Relaxed structures: amorphous Zr87Sc13 oxynitride with 49% N

A learned potential made each cell by melting and quenching, and DFT then relaxed it at 0 K.

A cell of the glass, with its volume free (N29O30Sc5Zr33), relaxed in r2SCAN+rVV10:
97
Lattice="10.883 0 0 0 10.883 0 0 0 10.883" pbc="T T T"
Zr 6.635 10.257 0.006
Zr 1.036 0.415 0.07
Sc 9.374 8.504 0.22
Zr 3.815 5.65 0.346
Zr 9.192 2.364 0.611
N 4.713 3.777 0.697
O 3.013 10.848 0.741
N 8.274 6.742 0.788
N 5.48 8.853 0.885
N 5.693 1.068 0.989
O 7.481 3.776 0.953
O 0.059 7.132 0.98
N 2.837 7.695 0.983
O 0.39 2.315 1.051
Zr 3.781 1.906 1.367
O 2.049 4.441 1.395
N 8.013 9.415 1.49
O 5.356 6.164 1.61
Zr 3.893 9.572 1.926
N 0.149 10.331 1.924
Zr 6.759 7.712 1.962
N 8.545 1.488 2.339
Zr 5.992 4.371 2.326
Zr 9.565 6.034 2.392
N 10.112 4.115 2.727
Zr 1.549 7.45 2.664
Zr 9.076 10.478 2.839
Zr 1.177 3.266 2.88
Zr 6.447 1.302 3.015
N 2.329 1.413 2.983
O 4.77 2.761 3.144
O 7.675 5.997 3.306
N 4.739 10.88 3.436
N 2.454 9.102 3.512
N 10.59 7.241 3.665
Zr 1.075 10.719 3.684
Sc 9.186 2.841 3.963
O 7.132 3.085 4.024
O 2.66 6.479 4.012
O 6.072 8.145 3.97
O 5.317 5.269 4.163
O 0.004 1.787 4.292
N 7.569 0.062 4.351
O 10.075 9.994 4.623
Zr 3.617 1.734 4.742
N 2.166 3.543 4.772
Zr 5.741 9.967 4.982
Zr 3.561 5.001 5.088
Zr 6.768 6.465 5.083
Zr 2.884 8.22 5.468
Zr 10.49 7.959 5.585
N 5.335 1.192 5.81
O 8.535 7.17 5.916
Zr 6.686 2.879 6.05
N 1.254 9.164 6.114
Zr 8.769 10.861 6.143
Zr 0.615 2.63 6.237
N 9.552 3.429 6.257
O 2.415 1.363 6.384
N 7.1 4.949 6.425
N 4.324 9.261 6.446
O 4.709 3.778 6.566
N 0.257 6.269 6.718
N 3.512 6.343 6.658
O 7.105 9.753 6.715
Zr 9.202 5.371 6.947
N 10.495 0.911 7.144
N 7.636 1.474 7.249
O 9.606 9.172 7.253
O 6.071 7.25 7.366
Sc 5.877 0.365 7.668
Zr 5.466 5.279 7.844
Zr 1.858 5.788 7.843
Zr 0.645 10.119 7.876
Zr 7.87 8.248 8.013
N 1.538 3.586 8.167
Zr 4.366 8.199 8.286
Zr 2.922 1.826 8.434
Sc 9.235 2.059 8.448
O 2.263 7.935 8.55
N 8.671 6.468 8.66
O 4.927 1.741 8.893
N 2.049 0.147 9.011
O 5.596 9.649 9.067
O 6.661 4.27 9.189
N 4.421 6.249 9.388
O 8.157 9.285 9.695
O 10.322 1.194 9.975
N 9.784 3.931 10.024
O 1.647 5.708 9.975
O 0.21 9.33 10.031
O 7.814 1.523 10.141
Zr 8.204 5.247 10.213
Sc 6.114 2.664 10.365
Zr 0.996 3.762 10.352
Zr 1.454 7.729 10.431
O 2.468 2.268 10.502

A cell of the glass, with its volume free (N29O30Sc5Zr33), relaxed in r2SCAN+rVV10:
97
Lattice="10.893 0 0 0 10.893 0 0 0 10.893" pbc="T T T"
N 5.067 4.872 0.238
Zr 8.514 6.125 0.168
O 4.158 7.584 0.215
N 7.033 7.759 0.214
Zr 9.284 2.703 0.365
O 4.722 10.179 0.448
Zr 10.869 10.067 0.452
Zr 1.073 4.976 0.639
Zr 3.783 3.24 0.715
O 2.364 1.416 0.894
O 8.788 9.956 0.943
N 10.447 1.12 1.089
N 7.591 1.79 1.135
Zr 5.873 0.683 1.416
O 8.314 4.45 1.357
O 10.719 3.635 1.636
Zr 2.387 8.21 1.611
Zr 5.416 6.421 1.653
Sc 7.569 8.74 2.049
N 2.37 3.872 2.186
N 4.932 2.253 2.318
N 0.552 9.307 2.295
Zr 1.106 2.077 2.352
N 0.918 6.421 2.365
O 8.669 6.951 2.367
Zr 8.849 0.524 2.502
Zr 6.819 3.272 2.697
N 3.717 6.848 2.762
N 6.82 10.725 2.978
N 6.363 5.209 3.137
Sc 9.697 4.409 3.204
Zr 10.438 7.755 3.215
N 3.024 9.44 3.19
N 6.23 7.961 3.416
Zr 2.44 5.457 3.468
O 10.688 0.786 3.616
O 8.895 9.422 3.631
O 2.346 1.266 3.848
N 8.585 2.687 3.764
Zr 4.417 8.435 4.239
Zr 1.34 10.243 4.171
Zr 3.995 2.418 4.308
O 0.336 3.551 4.258
Zr 7.411 6.483 4.319
O 6.007 2.65 4.631
O 9.568 6.025 4.661
O 3.657 4.312 4.823
N 0.333 8.421 5.048
Zr 7.32 9.888 5.015
Zr 9.872 1.733 5.311
O 1.686 6.013 5.378
O 5.309 9.965 5.587
O 3.927 7.197 5.8
N 7.699 7.97 5.945
Zr 7.297 3.235 6.024
O 2.589 9.789 6.017
O 0.402 0.491 6.092
N 8.271 0.585 6.129
Zr 0.282 4.605 6.06
O 6.913 5.291 6.17
O 3.963 1.789 6.313
Zr 1.913 7.886 6.431
N 9.472 3.403 6.5
Zr 9.731 7.677 6.481
Zr 3.436 5.324 6.641
O 1.903 3.884 7.037
Zr 4.017 10.837 6.969
N 10.365 5.943 7.435
N 6.833 2.579 7.84
Zr 6.985 6.685 7.762
N 0.427 8.596 7.789
Zr 0.566 10.672 7.917
N 2.388 6.55 8.046
O 4.431 4.497 8.214
Zr 8.012 0.917 8.285
O 8.612 7.717 8.408
N 2.202 0.848 8.502
Sc 2.908 2.858 8.533
Zr 9.231 4.254 8.51
O 5.282 7.186 8.642
O 4.099 9.862 8.719
Zr 0.415 6.966 9.142
N 7.547 5.227 9.245
N 6.943 10.252 9.186
O 9.881 10.575 9.212
N 9.249 2.371 9.297
Sc 5.929 3.658 9.357
Zr 3.593 6.024 9.765
Zr 5.47 8.88 9.921
Sc 8.495 9.102 9.875
N 4.45 2.066 9.963
N 2.417 4.177 10.171
N 10.244 5.203 10.199
Zr 3.203 0.306 10.26
O 10.157 8.009 10.645
O 1.812 6.75 10.712
O 1.887 9.597 10.798

A cell of the glass, with its volume free (N29O30Sc5Zr33), relaxed in r2SCAN+rVV10:
97
Lattice="10.9226 0 0 0 10.9226 0 0 0 10.9226" pbc="T T T"
O 2.865 1.089 0.077
Zr 3.926 4.953 0.324
Zr 10.404 5.094 0.467
Sc 7.259 3.786 0.611
O 5.189 6.686 0.575
Zr 1.602 2.592 0.73
O 5.521 9.566 0.928
O 1.875 7.144 0.992
Sc 10.379 10.559 1.005
Zr 3.692 8.115 1.302
N 10.107 6.737 1.506
Zr 4.477 1.512 1.565
N 8.344 10.754 1.721
N 3.42 3.23 1.759
N 7.447 7.474 1.813
O 9.163 4.005 1.864
N 0.924 4.227 1.911
N 0.448 1.34 2.02
O 6.424 2.221 2.009
O 6.896 4.838 2.295
N 3.749 5.846 2.335
Zr 6.887 9.23 2.56
Zr 0.617 7.691 2.701
O 2.477 8.967 2.748
Zr 8.723 6.104 2.897
O 3.575 0.51 2.972
Zr 5.631 6.24 2.967
N 10.838 9.699 2.976
Zr 10.54 2.989 3.093
O 4.979 8.264 3.219
Zr 2.566 4.498 3.281
Zr 1.64 10.902 3.458
Zr 9.264 0.058 3.67
Zr 6.897 3.194 3.754
O 8.819 2.13 4.145
N 1.991 6.652 4.243
N 10.156 6.957 4.208
O 7.267 6.944 4.33
N 7.989 9.648 4.272
O 8.281 4.56 4.617
N 5.509 4.651 4.575
Zr 3.321 8.186 4.604
N 0.334 3.978 4.792
O 3.018 3.205 4.926
N 0.579 1.028 4.964
O 6.17 2.119 5.336
O 2.143 9.673 5.253
Zr 8.988 8.188 5.431
Zr 0.63 5.936 5.61
Zr 6.883 5.65 5.921
Zr 9.32 3.434 6.109
O 4.466 7.528 6.108
Zr 1.435 2.522 6.153
Zr 4.682 3.404 6.202
O 6.23 10.119 6.465
Zr 0.63 10.302 6.596
O 7.751 7.278 6.819
N 9.617 9.689 6.787
O 10.314 6.906 6.865
Zr 6.865 0.916 7.102
O 2.195 5.795 7.1
O 8.778 1.793 7.213
N 8.181 4.651 7.303
N 0.051 3.674 7.4
N 5.376 5.098 7.408
O 3.026 2.985 7.552
N 5.667 2.382 7.906
Zr 4.193 6.663 7.889
Zr 6.981 8.862 7.866
N 0.904 0.996 7.959
N 1.168 9.094 8.244
Zr 9.226 6.199 8.448
O 3.77 0.215 8.679
Sc 6.739 4.003 8.733
Zr 1.508 4.64 8.671
Zr 10.167 1.952 8.85
N 5.551 7.982 9
Sc 9.953 9.429 8.975
N 7.024 10.631 8.969
Zr 4.155 2.226 9.287
N 8.498 8 9.316
Zr 1.931 10.522 9.447
N 0.137 5.95 9.536
O 3.027 6.103 9.574
Zr 4.954 9.94 9.898
N 9.652 0.339 10.034
Sc 1.496 7.629 10.011
O 8.029 2.557 10.056
O 2.694 3.617 10.064
O 0.15 3.193 10.235
N 8.047 5.354 10.242
N 5.409 3.832 10.433
N 3.172 9.026 10.414
O 5.455 1.015 10.646
Zr 7.665 0.677 10.709
Zr 7.105 7.138 10.678
O 0.413 9.328 10.701

A cell of the glass, with its volume free (N29O30Sc5Zr33), relaxed in r2SCAN+rVV10:
97
Lattice="10.8642 0 0 0 10.8642 0 0 0 10.8642" pbc="T T T"
Zr 5.096 8.688 0.007
O 7.04 5.676 0.085
O 1.46 0.13 0.21
O 5.134 3.631 0.469
Zr 2.154 7.645 0.49
Zr 10.813 4.526 0.682
Sc 7.733 9.816 0.727
Zr 9.41 1.706 0.842
Sc 10.796 9.788 0.904
Zr 3.262 0.466 1.218
O 1.897 3.747 1.249
O 3.871 6.349 1.191
Zr 6.387 2.166 1.361
N 3.59 9.247 1.377
O 1.048 6.221 1.507
Zr 5.607 5.306 1.644
N 6.287 8.414 1.631
N 9.173 8.429 1.623
O 9.382 5.78 1.688
O 7.896 0.775 2.129
N 9.957 3.234 2.082
O 1.128 8.733 2.147
O 10.623 0.501 2.328
O 4.875 1.184 2.326
O 7.021 3.703 2.345
Sc 2.553 5.234 2.636
Zr 10.556 7.241 2.779
O 2.329 1.134 2.921
Zr 0.848 2.686 3.101
N 4.216 4.146 3.189
Sc 8.296 4.96 3.243
Zr 7.515 7.999 3.332
Zr 4.313 8.559 3.323
N 6.43 6.056 3.44
Sc 1.397 10.008 3.798
Zr 9.212 0.685 3.973
N 1.043 4.671 3.95
O 3.408 6.767 3.964
Zr 4.172 2.048 4.195
N 9.138 6.863 4.25
N 8.475 9.657 4.319
O 0.709 8.023 4.526
O 5.962 8.751 4.51
N 3.192 9.65 4.577
N 10.654 2.267 4.75
Zr 4.9 5.249 4.745
O 8.461 4.226 5.079
O 5.196 0.557 5.157
O 0.005 10.56 5.214
N 7.873 1.247 5.405
N 5.268 3.372 5.546
Zr 10.465 4.33 5.453
Zr 9.8 8.55 5.639
N 2.713 1.871 5.709
Zr 2.103 6.825 5.681
Zr 6.925 10.28 5.7
Zr 7.202 3.003 6.075
Zr 0.683 1.348 6.434
N 3.449 5.371 6.449
Zr 3.781 10.6 6.491
O 0.516 5.799 6.679
N 8.147 8.989 6.907
Zr 3.714 3.284 7.148
N 2.804 8.011 7.131
N 10.407 3.278 7.269
O 5.471 9.573 7.278
O 6.891 6.041 7.517
N 10.687 8.66 7.524
O 4.772 1.487 7.748
N 2.206 0.061 7.853
Zr 6.733 8.007 7.976
N 7.234 3.102 8.13
O 7.799 0.429 8.226
N 10.542 0.689 8.24
Zr 1.591 9.029 8.424
Zr 0.541 4.79 8.488
Zr 3.624 6.465 8.451
N 2.111 3.165 8.588
Zr 9.289 9.759 8.559
Zr 9.232 2.241 8.669
N 4.572 4.481 8.815
Zr 6.251 1.221 9.06
Zr 6.535 4.816 9.066
Zr 1.427 1.361 9.445
O 5.36 7.175 9.376
N 2.139 5.714 9.721
O 3.202 8.308 9.747
N 7.848 8.488 9.723
N 9.946 5.541 9.839
N 10.618 2.721 10.223
Zr 3.243 3.862 10.318
O 0.569 8.48 10.319
O 3.398 1.724 10.497
N 7.639 2.098 10.575
O 5.81 10.616 10.601
O 9.368 10.668 10.645
Zr 8.724 6.857 10.836

A cell of the glass, with its volume free (N29O30Sc5Zr33), relaxed in r2SCAN+rVV10:
97
Lattice="10.91 0 0 0 10.91 0 0 0 10.91" pbc="T T T"
Zr 10.222 8.617 0.064
Zr 4.29 8.744 0.152
O 6.168 9.726 0.188
Zr 8.892 5.118 0.424
Zr 9.528 0.929 0.728
Zr 1.884 0.439 0.95
Zr 3.861 2.992 0.87
O 9.222 3.086 1.035
Sc 0.487 3.306 1.033
O 2.669 9.311 1.029
O 0.225 10.102 1.075
O 2.243 4.735 1.244
N 5.431 7.37 1.346
Zr 7.231 8.237 1.29
Zr 3.982 5.967 1.639
N 0.107 7.276 1.694
Zr 6.459 0.436 1.784
N 8.417 10.057 1.751
O 2.115 2.322 1.854
O 5.043 1.829 1.999
N 8.524 5.41 2.426
N 5.08 4.507 2.458
N 10.306 1.273 2.681
Zr 1.481 8.811 2.779
O 0.157 3.789 2.931
N 2.155 0.051 2.964
N 7.555 1.617 3.07
N 5.418 10.004 3.062
Zr 8.951 3.236 3.218
N 2.754 6.782 3.154
Sc 6.624 5.745 3.313
Zr 9.609 7.105 3.34
O 7.605 7.746 3.261
Sc 5.829 2.833 3.598
Zr 9.119 10.706 3.591
Zr 1.504 5.139 3.73
Zr 1.146 1.837 3.795
N 10.729 9.283 3.967
Zr 3.752 10.831 4.308
O 2.324 3.472 4.516
O 10.543 5.754 4.458
Zr 6.304 8.911 4.524
N 7.207 4.172 4.592
O 2.607 9.007 4.696
N 4.815 1.698 4.99
O 9.864 2.637 5.003
N 5.554 6.823 5.114
Zr 3.411 7.159 5.266
N 7.779 10.17 5.27
O 9.214 7.618 5.436
N 2.058 0.902 5.486
O 1.803 5.966 5.596
Sc 0.966 10.003 5.684
N 5.007 9.793 5.998
Zr 3.313 2.554 6.268
Zr 6.177 5.044 6.292
Zr 10.755 6.569 6.391
Zr 6.044 0.827 6.451
Zr 8.985 3.565 6.525
Zr 8.863 9.142 6.747
O 0.913 8.273 6.79
O 10.229 10.634 6.801
N 4.279 4.401 6.877
O 8.11 5.438 7.009
O 7.068 3.009 7.135
O 10.69 4.674 7.151
N 3.463 7.289 7.418
N 4.586 1.497 7.645
Zr 5.171 8.463 7.611
O 9.581 7.402 7.943
O 7.319 0.681 8.132
O 1.856 2.301 8.098
N 7.257 8.717 8.139
O 5.851 6.351 8.21
N 9.607 2.51 8.287
O 1.565 10.462 8.315
Zr 2.094 8.461 8.477
Zr 10.711 0.682 8.617
Zr 3.947 5.411 8.609
Zr 7.875 6.657 8.709
Zr 3.284 0.651 8.847
Zr 0.521 3.714 8.766
O 1.92 5.242 8.972
Sc 7.635 2.608 9.064
N 4.046 9.459 9.065
Zr 7.482 10.292 9.558
O 7.754 4.637 9.733
N 0.725 7.858 9.829
N 9.503 10.361 9.771
O 4.374 4.281 10.326
N 10.783 4.757 10.541
O 3.359 6.932 10.524
N 0.377 1.625 10.553
N 3.531 1.177 10.759
O 7.507 1.222 10.788
N 8.413 7.306 10.758
Zr 1.31 6.207 10.854
